Relaxed structures from a DFT study of the Os2Al3-type Ru2Al3(110) / 8 Cl atoms per nm² / Os2Al3-type Ru2Al3(110) junction

They can include metastable forms and reference structures, such as a clean host or a free molecule. Learned potentials proposed many of the starting structures, and made any amorphous part.

One of the parted halves (Al30ClRu20), relaxed in r2SCAN with the first 20 atoms held:
51
Lattice="7.4671 0 0 2.5361 8.3256 0 0 0 38" pbc="T T F"
Ru 6.021 0.44 6.5
Al 3.284 1.274 6.5
Al 0.634 2.081 6.5
Al 5.451 2.888 6.5
Ru 2.714 3.722 6.5
Ru 7.289 4.603 6.5
Al 4.552 5.437 6.5
Al 1.902 6.244 6.5
Al 6.719 7.051 6.5
Ru 3.982 7.885 6.5
Al 0 0 8.676
Al 4.817 0.807 8.676
Ru 2.08 1.641 8.676
Ru 6.655 2.522 8.676
Al 3.918 3.356 8.676
Al 1.268 4.163 8.676
Al 6.085 4.97 8.676
Ru 3.348 5.804 8.676
Ru 7.923 6.685 8.676
Al 5.186 7.519 8.676
Ru 6.015 0.447 10.847
Al 3.281 1.278 10.85
Ru 2.72 3.718 10.846
Ru 7.285 4.601 10.841
Al 4.556 5.436 10.833
Al 6.717 7.054 10.831
Ru 3.984 7.889 10.841
Al 8.099 2.086 10.862
Al 5.451 2.89 10.851
Al 1.904 6.247 10.854
Al 4.808 0.811 13.023
Ru 2.091 1.646 13.029
Ru 6.634 2.535 13.036
Al 3.925 3.347 13.044
Al 8.738 4.179 13.04
Al 6.075 4.972 13.026
Ru 3.387 5.781 12.997
Ru 7.888 6.687 12.99
Al 5.193 7.521 13.006
Al 2.533 8.315 13.007
Al 9.382 6.294 15.039
Ru 6.02 0.442 15.14
Al 0.604 1.985 15.139
Ru 3.993 7.88 15.135
Ru 2.695 3.799 15.194
Ru 7.327 4.654 15.19
Al 6.651 7.082 15.233
Al 3.344 1.276 15.256
Al 5.398 2.914 15.28
Al 4.62 5.415 15.258
Cl 8.503 3.41 17.036

One of the parted halves (Al30Cl4Ru20), relaxed in r2SCAN with the first 20 atoms held:
54
Lattice="7.4671 0 0 2.5361 8.3256 0 0 0 38" pbc="T T F"
Al 4.629 0.067 26.504
Ru 1.892 0.901 26.504
Ru 6.466 1.782 26.504
Al 3.729 2.616 26.504
Al 1.079 3.423 26.504
Al 5.897 4.23 26.504
Ru 3.16 5.064 26.504
Ru 7.734 5.945 26.504
Al 4.997 6.778 26.504
Al 2.348 7.585 26.504
Al 3.095 0.534 28.68
Al 0.445 1.341 28.68
Al 5.263 2.148 28.68
Ru 2.526 2.982 28.68
Ru 7.1 3.863 28.68
Al 4.363 4.697 28.68
Al 1.714 5.504 28.68
Al 6.531 6.311 28.68
Ru 3.794 7.145 28.68
Ru 8.368 8.026 28.68
Cl 5.556 1.021 17.848
Cl 4.685 7.955 17.866
Cl 0.827 2.556 18.307
Cl 7.8 5.981 18.256
Al 3.095 0.569 19.811
Al 5.17 2.216 19.794
Al 4.381 4.636 19.914
Ru 8.257 7.986 19.914
Ru 2.489 3.048 20.025
Ru 7.137 3.915 19.986
Ru 3.855 7.064 20.039
Al 6.354 6.318 20.116
Al 0.388 1.178 20.154
Al 1.806 5.562 20.212
Al 4.582 0.065 22.109
Ru 6.402 1.791 22.079
Al 3.744 2.598 22.134
Al 2.324 7.567 22.146
Ru 1.899 0.899 22.151
Al 1.079 3.429 22.159
Al 5.871 4.237 22.154
Ru 3.21 5.042 22.21
Ru 7.711 5.955 22.17
Al 4.964 6.79 22.249
Al 3.096 0.533 24.334
Al 0.436 1.347 24.306
Al 5.259 2.144 24.327
Ru 2.531 2.971 24.333
Ru 7.091 3.859 24.325
Al 1.719 5.498 24.336
Ru 8.357 8.035 24.314
Al 4.37 4.695 24.361
Al 6.54 6.312 24.358
Ru 3.778 7.157 24.362
